Relaxed surfaces of Pd15Se2 (P-4m2)

Miller indices refer to the conventional cell with roughly a = 3.9 Å, c = 17.8 Å. A slab's termination, or an adsorbate's site, needn't be the most stable one. Unless it was free, the lattice is the bulk crystal's, which may come from another functional.

A (001) slab (30 Pd and 4 Se atoms, net moment 7.2 μB), relaxed in r2SCAN with the first 20 atoms held:
34
Lattice="3.96 0 0 0 7.92 0 0 0 31.9759" pbc="T T F"
Pd 1.98 0 12.112
Pd 1.98 3.96 12.112
Pd 0 1.98 12.18
Pd 0 5.94 12.18
Pd 0 0 14.072
Pd 1.98 1.98 14.079
Pd 0 3.96 14.072
Pd 1.98 5.94 14.079
Pd 1.98 0 16.007
Pd 0 1.98 15.969
Pd 1.98 3.96 16.007
Pd 0 5.94 15.969
Pd 0 0 17.904
Pd 1.98 1.98 17.897
Pd 0 3.96 17.904
Pd 1.98 5.94 17.897
Pd 1.98 0 19.796
Pd 1.98 3.96 19.796
Pd 0 1.98 19.864
Pd 0 5.94 19.864
Pd 0 5.943 8.275
Se 1.98 4.077 8.62
Se 1.98 7.803 8.618
Pd 1.98 1.981 10.103
Pd 0 0.072 10.188
Pd 0 3.89 10.186
Pd 1.98 5.94 10.27
Pd 0 3.96 21.706
Pd 1.98 1.908 21.788
Pd 1.98 6.01 21.79
Pd 0 -0.001 21.872
Se 0 2.096 23.358
Se 0 5.823 23.356
Pd 1.98 3.957 23.701

A (115) slab (75 Pd and 10 Se atoms, net moment 18.2 μB), relaxed in r2SCAN with the first 17 atoms held:
85
Lattice="5.6003 0 0 2.8001 22.5647 0 0 0 23.7209" pbc="T T F"
Pd 2.8 19.713 11.532
Pd 5.6 19.744 11.557
Se 7 17.677 11.706
Pd 4.2 22.12 11.651
Pd 7 22.174 11.694
Pd 2.8 1.968 11.774
Pd 5.6 1.96 11.769
Pd 1.4 4.318 11.849
Pd 4.2 4.348 11.872
Pd 5.6 6.698 11.946
Pd 2.8 15.615 11.86
Pd 2.8 6.705 11.952
Pd 1.4 9.056 12.027
Se 7 13.553 12.014
Pd 4.2 9.11 12.069
Pd 2.8 11.517 12.189
Pd 5.6 11.486 12.164
Pd 2.797 0.842 7.229
Pd 5.642 0.873 7.2
Se 7.049 21.449 7.211
Pd 1.422 3.171 7.325
Pd 4.215 3.195 7.308
Pd 2.827 5.52 7.399
Pd 5.614 5.515 7.398
Se 7.143 16.913 7.412
Pd 1.426 7.846 7.491
Pd 4.227 7.859 7.496
Pd 2.84 10.195 7.588
Pd 5.641 10.192 7.583
Pd 7.06 12.522 7.725
Pd 4.26 12.577 7.743
Pd 5.677 14.962 7.797
Pd 2.847 14.953 7.945
Pd 7.449 19.18 8.349
Pd 5.639 21.406 9.294
Pd 2.848 21.569 9.316
Pd 4.202 1.335 9.532
Pd 1.422 1.358 9.518
Pd 5.737 17.401 9.467
Se 4.137 19.416 9.453
Pd 2.815 3.724 9.598
Pd 5.603 3.719 9.596
Pd 1.408 6.088 9.685
Pd 4.21 6.083 9.69
Pd 2.815 8.449 9.776
Pd 5.61 8.455 9.777
Se 4.324 15.389 9.836
Pd 1.422 10.849 9.901
Pd 4.222 10.805 9.864
Pd 5.637 13.283 10.018
Pd 2.882 13.245 10.054
Pd 5.637 17.948 13.703
Pd 2.882 17.986 13.666
Pd 7.022 20.381 13.82
Pd 2.81 0.21 13.944
Pd 5.615 0.217 13.945
Se 4.324 15.841 13.885
Pd 4.222 20.425 13.857
Pd 1.41 2.582 14.031
Pd 4.208 2.578 14.036
Pd 2.803 4.947 14.125
Pd 5.615 4.942 14.123
Pd 1.402 7.33 14.189
Pd 4.222 7.308 14.203
Se 4.137 11.814 14.268
Pd 5.737 13.83 14.253
Pd 2.848 9.661 14.405
Pd 5.639 9.824 14.427
Pd 1.849 12.05 15.372
Pd 2.847 16.277 15.776
Pd 5.677 16.268 15.924
Pd 4.26 18.653 15.978
Pd 7.06 18.708 15.996
Pd 2.84 21.035 16.133
Pd 5.641 21.038 16.138
Pd 1.427 0.807 16.225
Pd 4.226 0.82 16.23
Pd 5.627 3.146 16.322
Pd 2.814 3.15 16.323
Se 7.143 14.317 16.309
Pd 1.415 5.47 16.413
Pd 4.223 5.495 16.396
Pd 2.842 7.793 16.521
Pd 5.597 7.823 16.492
Se 1.448 9.782 16.51

A (101) slab (45 Pd and 6 Se atoms, net moment 8.7 μB), relaxed in r2SCAN with the first 21 atoms held:
51
Lattice="3.96 0 0 0 18.1336 0 0 0 26.4821" pbc="T T F"
Pd 1.98 1.64 11.004
Pd 1.98 11.486 11.179
Pd 0 3.621 11.448
Pd 0 13.428 11.613
Pd 1.98 5.475 11.863
Pd 0 7.319 12.275
Pd 0 16.404 12.279
Se 1.98 17.889 12.612
Pd 1.98 9.199 12.696
Pd 0 1.247 12.945
Pd 0 11.12 13.126
Pd 1.98 3.122 13.365
Pd 1.98 13.035 13.554
Pd 0 5.034 13.793
Se 0 14.487 13.879
Pd 1.98 6.923 14.216
Pd 0 8.776 14.63
Pd 1.98 0.775 14.869
Pd 1.98 10.621 15.043
Pd 0 2.757 15.312
Pd 0 12.563 15.478
Pd 1.98 2.852 7.179
Pd 0 4.637 7.63
Pd 1.98 6.391 8.053
Pd 0 8.203 8.462
Se 1.98 0.753 8.586
Pd 1.98 10.04 8.868
Pd 0 2.245 8.987
Pd 0 11.925 9.316
Pd 1.98 4.057 9.574
Pd 1.98 13.829 9.701
Se 0 15.279 9.853
Pd 0 17.789 9.894
Pd 0 5.929 9.971
Pd 1.98 7.79 10.376
Pd 0 9.644 10.79
Pd 1.98 4.609 15.696
Pd 0 6.455 16.112
Pd 0 15.518 16.25
Pd 1.98 8.314 16.519
Se 1.98 17.084 16.544
Pd 0 0.402 16.82
Pd 0 10.202 16.911
Pd 1.98 2.316 17.156
Pd 1.98 12.093 17.466
Pd 0 4.196 17.614
Se 0 13.48 17.832
Pd 1.98 6.047 18.021
Pd 0 7.87 18.435
Pd 1.98 9.638 18.837
Pd 0 11.419 19.277

A (001) slab (15 Pd and 2 Se atoms, net moment 3.6 μB), relaxed in r2SCAN with the first 8 atoms held:
17
Lattice="3.96 0 0 0 3.96 0 0 0 30.4546" pbc="T T F"
Pd 0 1.98 12.112
Pd 1.98 0 12.18
Pd 0 0 14.071
Pd 1.98 1.98 14.08
Pd 1.98 0 15.969
Pd 0 1.98 16.007
Pd 0 0 17.905
Pd 1.98 1.98 17.896
Pd 1.95 0 8.217
Se 0.073 1.98 8.505
Pd 3.952 0 10.198
Pd 1.99 1.98 10.201
Pd 0 1.98 19.796
Pd 1.98 0 19.874
Pd 0.001 0 21.802
Pd 1.98 1.98 21.802
Se 1.981 0 23.25

A (111) slab (60 Pd and 8 Se atoms, net moment 13.3 μB), relaxed in r2SCAN:
68
Lattice="5.6003 0 0 2.8001 17.9161 0 0 0 24.8674" pbc="T T F"
Se 1.354 2.911 6.599
Pd 2.864 10.687 7.503
Pd 5.663 10.69 7.506
Pd 4.272 4.903 7.734
Pd 1.441 5 7.68
Pd 5.695 14.324 7.907
Pd 2.844 14.382 7.966
Pd 1.458 8.555 8.377
Pd 4.253 8.559 8.394
Pd 2.838 2.718 8.494
Pd 5.645 2.576 8.587
Pd 4.264 12.383 9.131
Pd 7.068 12.373 9.093
Pd 1.669 0.303 9.23
Se 4.31 15.768 9.262
Pd 2.854 6.475 9.373
Pd 5.64 6.489 9.381
Se 4.131 0.811 9.47
Pd 2.839 10.272 10.139
Pd 5.654 10.268 10.138
Pd 4.221 4.228 10.364
Pd 1.417 4.293 10.379
Pd 2.874 14.187 10.744
Pd 5.645 14.193 10.718
Pd 8.233 17.039 10.853
Pd 1.438 8.09 11.098
Pd 4.235 8.118 11.113
Pd 2.807 1.961 11.303
Pd 5.586 1.961 11.298
Pd 7.026 12.052 11.835
Pd 4.227 11.976 11.851
Pd 2.823 5.919 12.082
Pd 5.631 5.915 12.085
Se 7.006 15.435 12.318
Se 1.406 0.293 12.55
Pd 2.823 9.809 12.785
Pd 5.631 9.813 12.782
Pd 1.426 3.676 13.032
Pd 4.227 3.752 13.017
Pd 2.807 13.766 13.565
Pd 5.586 13.767 13.569
Pd 1.438 7.637 13.769
Pd 4.235 7.61 13.755
Pd 5.433 16.605 14.014
Pd 2.874 1.541 14.124
Pd 5.645 1.535 14.149
Pd 7.017 11.435 14.488
Pd 4.221 11.5 14.503
Pd 2.839 5.456 14.729
Pd 5.654 5.46 14.729
Se 4.131 14.917 15.397
Pd 5.64 9.239 15.486
Pd 2.854 9.253 15.495
Pd 7.269 15.425 15.638
Se 7.11 17.876 15.605
Pd 4.264 3.345 15.737
Pd 1.468 3.355 15.774
Pd 5.645 13.152 16.28
Pd 2.838 13.01 16.373
Pd 1.458 7.173 16.49
Pd 4.253 7.169 16.473
Pd 2.844 1.346 16.901
Pd 5.695 1.404 16.96
Pd 4.272 10.825 17.134
Pd 7.042 10.727 17.188
Pd 2.864 5.041 17.365
Pd 5.663 5.038 17.362
Se 6.954 12.817 18.269

A (100) slab (45 Pd and 6 Se atoms, net moment 8.9 μB), relaxed in r2SCAN with the first 17 atoms held:
51
Lattice="3.96 0 0 0 17.6959 0 0 0 24.18" pbc="T T F"
Pd 1.98 3.01 11.1
Pd 0 5.04 11.1
Pd 1.98 6.94 11.1
Pd 0 8.829 11.1
Pd 1.98 10.756 11.1
Pd 0 12.724 11.1
Pd 1.98 14.686 11.1
Se 0 16.175 11.1
Pd 0 0 13.08
Se 1.98 1.521 13.08
Pd 0 3.05 13.08
Pd 1.98 4.972 13.08
Pd 0 6.931 13.08
Pd 1.98 8.867 13.08
Pd 0 10.765 13.08
Pd 1.98 12.656 13.08
Pd 0 14.646 13.08
Se 0 15.871 6.964
Pd 1.98 14.47 7.092
Pd 1.98 3.171 7.235
Pd 1.98 6.928 7.211
Pd 0 8.819 7.205
Pd 1.98 10.711 7.198
Pd 0 12.621 7.221
Pd 0 5.065 7.255
Pd 0 17.57 8.856
Se 1.98 1.463 8.997
Pd 0 2.968 9.145
Pd 1.98 8.853 9.146
Pd 0 14.653 9.1
Pd 1.98 4.993 9.209
Pd 0 6.94 9.161
Pd 0 10.756 9.159
Pd 1.98 12.658 9.152
Pd 0 5.009 15.027
Pd 1.98 6.934 15.014
Pd 0 8.836 15.029
Pd 1.98 10.743 15.021
Pd 0 12.687 14.986
Pd 1.98 2.98 15.085
Pd 1.98 14.714 15.087
Se 0 16.18 15.268
Pd 0 0.903 15.776
Pd 1.98 5.07 16.94
Pd 0 6.957 16.978
Pd 1.98 8.85 16.97
Pd 0 10.739 16.978
Pd 1.98 12.575 16.963
Pd 0 14.409 17.017
Pd 0 3.301 17.184
Se 1.98 1.783 17.266

A (113) slab (75 Pd and 10 Se atoms, net moment 17.2 μB), relaxed in r2SCAN with the first 31 atoms held:
85
Lattice="5.6003 0 0 2.8001 19.5886 0 0 0 26.673" pbc="T T F"
Pd 1.4 6.175 11.324
Pd 4.2 6.209 11.34
Pd 5.6 15.986 11.332
Pd 2.8 3.868 11.778
Pd 5.6 3.859 11.774
Se 4.2 14.011 11.944
Pd 1.4 1.489 12.199
Pd 4.2 1.551 12.228
Pd 2.8 12.03 12.553
Pd 5.6 12.066 12.571
Pd 2.8 18.705 12.623
Pd 5.6 18.741 12.64
Pd 4.2 9.632 12.965
Pd 1.4 9.693 12.994
Se 7 16.76 13.249
Pd 2.8 7.315 13.415
Pd 5.6 7.323 13.419
Pd 1.4 5.008 13.87
Pd 4.2 4.974 13.853
Pd 2.8 14.785 13.861
Pd 2.8 2.659 14.304
Pd 5.6 2.667 14.308
Se 7 12.811 14.474
Pd 4.2 0.289 14.729
Pd 1.4 0.35 14.758
Pd 5.6 10.829 15.083
Pd 2.8 10.866 15.1
Pd 2.8 17.541 15.169
Pd 5.6 17.504 15.152
Pd 1.4 8.431 15.494
Pd 4.2 8.493 15.524
Pd 1.424 4.006 7.254
Pd 4.215 4.023 7.269
Pd 2.904 14.183 7.49
Pd 5.639 14.211 7.529
Pd 2.776 1.71 7.62
Pd 5.663 1.732 7.585
Pd 4.271 11.912 7.996
Pd 7.067 11.933 8.018
Se 7.042 19.421 8.02
Pd 2.849 9.66 8.39
Pd 5.649 9.659 8.387
Pd 1.429 7.394 8.785
Pd 4.229 7.389 8.776
Pd 2.818 5.136 9.248
Pd 5.613 5.131 9.247
Se 7.097 15.201 9.189
Pd 1.421 2.778 9.734
Pd 4.2 2.767 9.736
Pd 7.319 17.536 9.834
Pd 2.827 0.28 10.069
Pd 5.632 0.446 10.062
Pd 2.843 13.26 10.064
Pd 5.669 13.283 10.083
Pd 7.02 10.815 10.483
Pd 4.232 10.878 10.502
Se 4.135 17.962 10.661
Pd 2.808 8.509 10.905
Pd 5.613 8.501 10.904
Se 4.244 15.533 15.802
Pd 2.813 6.141 15.939
Pd 5.605 6.127 15.931
Pd 1.412 3.796 16.353
Pd 4.209 3.812 16.358
Pd 5.604 13.632 16.525
Pd 2.818 1.449 16.785
Pd 5.605 1.443 16.783
Se 4.182 11.6 17.101
Pd 4.228 18.614 17.267
Pd 7.021 18.656 17.296
Pd 5.674 9.698 17.625
Pd 2.827 16.275 17.627
Pd 2.894 9.505 17.702
Pd 1.823 12.048 17.656
Pd 5.657 16.288 17.709
Pd 4.25 7.186 18.036
Pd 1.415 7.179 18.065
Se 7.103 14.408 18.413
Pd 2.835 4.901 18.458
Pd 5.62 4.889 18.458
Pd 1.43 2.636 18.866
Pd 4.227 2.619 18.864
Pd 2.828 0.338 19.216
Pd 5.64 0.344 19.217
Se 1.395 9.039 19.519

A (113) slab (75 Pd and 10 Se atoms, net moment 16.8 μB), relaxed in r2SCAN:
85
Lattice="5.6003 0 0 2.8001 19.5886 0 0 0 26.8761" pbc="T T F"
Pd 5.626 2.047 7.149
Pd 2.793 1.965 7.191
Se 4.261 0.067 7.476
Pd 4.275 11.934 7.784
Pd 7.096 12.006 7.794
Pd 2.856 9.702 8.168
Pd 5.669 9.708 8.165
Pd 1.439 7.446 8.544
Pd 4.243 7.442 8.536
Se 7.124 15.116 8.701
Pd 5.623 5.146 8.85
Pd 2.823 5.155 8.849
Pd 7.379 17.572 9.121
Pd 1.429 2.871 9.285
Pd 4.204 2.866 9.297
Pd 2.834 0.334 9.507
Pd 5.644 0.523 9.49
Pd 2.86 13.341 9.736
Pd 5.688 13.341 9.67
Se 4.113 17.981 9.964
Pd 7.038 10.917 10.261
Pd 4.243 10.968 10.277
Pd 5.639 16.055 10.548
Pd 2.812 8.589 10.665
Pd 5.617 8.584 10.659
Pd 1.409 6.213 10.996
Pd 4.208 6.233 11.001
Pd 2.805 3.876 11.369
Pd 5.61 3.865 11.365
Se 4.288 14.18 11.517
Pd 1.399 1.439 11.682
Pd 4.185 1.496 11.713
Pd 2.752 18.639 11.961
Pd 5.542 18.62 11.994
Pd 2.83 12.171 12.331
Pd 5.608 12.213 12.31
Se 6.979 16.679 12.641
Pd 4.192 9.747 12.723
Pd 6.987 9.801 12.754
Pd 2.796 7.373 13.084
Pd 5.599 7.374 13.082
Pd 1.403 5.001 13.442
Pd 4.203 4.981 13.434
Pd 2.808 14.785 13.438
Pd 2.799 2.608 13.795
Pd 5.596 2.609 13.792
Pd 4.187 0.181 14.122
Pd 1.392 0.235 14.154
Se 6.979 12.892 14.235
Pd 2.83 17.4 14.545
Pd 5.608 17.358 14.566
Pd 2.752 10.932 14.915
Pd 5.542 10.951 14.882
Pd 1.385 8.486 15.163
Pd 4.199 8.543 15.194
Se 4.288 15.391 15.359
Pd 2.81 6.117 15.511
Pd 5.605 6.106 15.507
Pd 1.408 3.749 15.875
Pd 4.209 3.769 15.88
Pd 2.817 1.398 16.217
Pd 5.612 1.393 16.211
Pd 5.639 13.515 16.329
Pd 4.243 18.603 16.599
Pd 7.038 18.654 16.615
Se 4.113 11.59 16.912
Pd 2.86 16.23 17.141
Pd 5.688 16.23 17.206
Pd 2.844 9.459 17.387
Pd 5.635 9.649 17.369
Pd 1.404 7.116 17.579
Pd 4.229 7.111 17.591
Pd 1.778 11.999 17.755
Pd 2.823 4.836 18.026
Pd 5.623 4.827 18.027
Se 7.124 14.455 18.175
Pd 1.442 2.54 18.34
Pd 4.239 2.536 18.333
Pd 0.056 0.28 18.708
Pd 2.869 0.274 18.711
Pd 4.275 17.637 19.092
Pd 7.096 17.564 19.082
Se 1.461 9.915 19.4
Pd 2.825 7.935 19.727
Pd 5.594 8.017 19.685

A (112) slab (60 Pd and 8 Se atoms, net moment 13.7 μB), relaxed in r2SCAN with the first 27 atoms held:
68
Lattice="5.6003 0 0 0 18.561 0 0 0 24.5497" pbc="T T F"
Pd 2.8 13.118 10.23
Pd 0 13.157 10.242
Se 1.4 17.899 10.274
Pd 0 4.918 10.572
Pd 2.8 4.927 10.574
Pd 4.2 10.799 10.964
Pd 1.4 10.864 10.985
Pd 2.8 16.026 11.15
Pd 1.4 2.628 11.315
Pd 4.2 2.693 11.336
Pd 0 8.574 11.729
Pd 2.8 8.565 11.726
Se 1.4 14.154 12.026
Pd 0 0.335 12.058
Pd 2.8 0.373 12.07
Pd 1.4 6.341 12.491
Pd 4.2 6.305 12.479
Pd 0 12.274 12.9
Pd 2.8 12.312 12.912
Se 4.2 17.054 12.944
Pd 0 4.082 13.244
Pd 2.8 4.073 13.241
Pd 1.4 9.954 13.634
Pd 4.2 10.019 13.655
Pd 0 15.181 13.82
Pd 1.4 1.848 14.006
Pd 4.2 1.783 13.985
Pd 1.424 7.974 7.27
Pd 4.23 7.95 7.275
Se 4.213 1.501 7.434
Pd 0.075 13.794 7.586
Pd 2.815 13.83 7.621
Pd 0.03 5.741 7.926
Pd 2.822 5.754 7.925
Pd 1.43 11.589 8.32
Pd 4.233 11.607 8.347
Pd 4.21 3.553 8.618
Pd 1.445 3.564 8.656
Pd 0.021 9.43 9.045
Pd 2.818 9.43 9.045
Se 4.272 15 9.169
Pd 0.102 1.313 9.304
Pd 2.866 1.135 9.389
Pd 4.6 17.398 9.698
Pd 1.408 7.172 9.848
Pd 4.211 7.179 9.856
Pd 0.009 7.71 14.375
Pd 2.814 7.727 14.381
Pd 0.06 18.007 14.701
Pd 2.826 18.022 14.71
Se 4.167 13.311 14.799
Pd 1.421 5.425 15.153
Pd 4.216 5.428 15.159
Pd 1.758 13.785 15.303
Pd 0.05 11.488 15.579
Pd 2.887 11.314 15.671
Se 1.495 16.184 15.819
Pd 0.031 3.265 15.935
Pd 2.834 3.262 15.933
Pd 4.253 9.085 16.298
Pd 1.409 9.094 16.361
Pd 1.452 1.052 16.575
Pd 4.259 1.067 16.589
Pd 0.021 6.846 16.939
Pd 2.831 6.863 16.934
Pd 0.036 17.4 17.336
Pd 2.898 17.438 17.37
Se 1.393 11.15 17.537

A (102) slab (45 Pd and 6 Se atoms, net moment 9 μB), relaxed in r2SCAN with the first 25 atoms held:
51
Lattice="3.96 0 0 0 19.3874 0 0 0 28.0698" pbc="T T F"
Pd 0 2.174 11.584
Pd 1.98 12.596 11.91
Se 1.98 17.541 11.954
Pd 0 8.208 12.115
Pd 1.98 3.908 12.36
Se 0 13.955 12.518
Pd 0 18.936 12.578
Pd 1.98 9.934 12.888
Pd 0 5.632 13.132
Pd 1.98 1.303 13.363
Pd 0 11.75 13.701
Pd 1.98 7.391 13.919
Pd 0 3.091 14.164
Pd 1.98 18.09 14.369
Pd 0 9.187 14.723
Pd 0 14.534 14.947
Pd 1.98 4.858 14.954
Pd 0 0.556 15.198
Pd 1.98 10.978 15.524
Se 1.98 15.923 15.568
Pd 0 6.591 15.73
Pd 1.98 2.29 15.974
Se 0 12.337 16.133
Pd 0 17.318 16.193
Pd 1.98 8.316 16.502
Pd 1.98 2.338 7.219
Pd 0 3.997 8.011
Se 1.98 19.358 8.242
Pd 0 1.404 8.845
Pd 1.98 5.608 8.798
Pd 0 7.283 9.561
Pd 0 18.209 9.598
Pd 1.98 3.025 9.818
Pd 1.98 9.003 10.334
Pd 0 4.748 10.589
Pd 1.98 0.387 10.745
Pd 0 10.777 11.166
Pd 1.98 6.48 11.361
Pd 0 16.19 11.475
Pd 0 4.009 16.722
Pd 1.98 19.125 16.912
Pd 0 10.134 17.374
Pd 1.98 5.737 17.485
Pd 0 1.485 17.749
Pd 0 7.482 18.255
Pd 1.98 3.213 18.526
Pd 1.98 9.16 19.169
Pd 0 4.884 19.291
Se 0 10.361 19.864
Pd 1.98 6.508 20.036
Pd 0 8.137 20.852
